Relaxed crystal structures

SmScSb (I4/mmm), relaxed in r2SCAN:
{"group": "I4/mmm", "cell": {"a": 4.435, "c": 16.641}, "sites": [["Sm", "4e", 0, 0, 0.3246], ["Sc", "4c", 0, 0.5, 0], ["Sb", "4e", 0, 0, 0.1289]]}

SmZrSb (I4/mmm), relaxed in r2SCAN:
{"group": "I4/mmm", "cell": {"a": 4.316, "c": 16.962}, "sites": [["Sm", "4e", 0, 0, 0.3228], ["Zr", "4c", 0, 0.5, 0], ["Sb", "4e", 0, 0, 0.129]]}

SmAgSb2 (P4/nmm), relaxed in r2SCAN:
{"group": "P4/nmm", "origin": 2, "cell": {"a": 4.326, "c": 10.826}, "sites": [["Sm", "2c", 0.25, 0.25, 0.2343], ["Ag", "2b", 0.75, 0.25, 0.5], ["Sb", "2a", 0.75, 0.25, 0], ["Sb", "2c", 0.25, 0.25, 0.6759]]}

SmYSb (I4/mmm), relaxed in r2SCAN:
{"group": "I4/mmm", "cell": {"a": 4.527, "c": 17.177}, "sites": [["Sm", "4e", 0, 0, 0.3217], ["Y", "4c", 0, 0.5, 0], ["Sb", "4e", 0, 0, 0.1348]]}

LaSmSb (I4/mmm), relaxed in r2SCAN:
{"group": "I4/mmm", "cell": {"a": 4.528, "c": 17.987}, "sites": [["Sm", "4e", 0, 0, 0.3196], ["La", "4c", 0, 0.5, 0], ["Sb", "4e", 0, 0, 0.1425]]}

Sm2Y2BiSb (I4mm), relaxed in r2SCAN:
{"group": "I4mm", "cell": {"a": 4.557, "c": 17.341}, "sites": [["Sm", "2a", 0, 0, 0.3166], ["Sm", "2a", 0, 0, 0.6728], ["Y", "4b", 0, 0.5, -0.0017], ["Sb", "2a", 0, 0, 0.1312], ["Bi", "2a", 0, 0, 0.8608]]}

Sm2Lu2BiSb (I4mm), relaxed in r2SCAN:
{"group": "I4mm", "cell": {"a": 4.519, "c": 16.98}, "sites": [["Sm", "2a", 0, 0, 0.3192], ["Sm", "2a", 0, 0, 0.6731], ["Lu", "4b", 0, 0.5, 0.0008], ["Sb", "2a", 0, 0, 0.1305], ["Bi", "2a", 0, 0, 0.8655]]}

SmPtSb (P63mc), relaxed in r2SCAN:
{"group": "P6_3mc", "cell": {"a": 4.54, "c": 7.921}, "sites": [["Sm", "2a", 0, 0, 0], ["Pt", "2b", "1/3", "2/3", 0.3057], ["Sb", "2b", "1/3", "2/3", 0.7379]]}

LaSmSb (I4/mmm), relaxed in r2SCAN:
{"group": "I4/mmm", "cell": {"a": 4.623, "c": 17.967}, "sites": [["La", "4e", 0, 0, 0.32], ["Sm", "4c", 0, 0.5, 0], ["Sb", "4e", 0, 0, 0.1314]]}

LaSmSb (P4/nmm), relaxed in r2SCAN:
{"group": "P4/nmm", "origin": 2, "cell": {"a": 4.621, "c": 9.026}, "sites": [["La", "2c", 0.25, 0.25, 0.6426], ["Sm", "2a", 0.75, 0.25, 0], ["Sb", "2c", 0.25, 0.25, 0.2661]]}
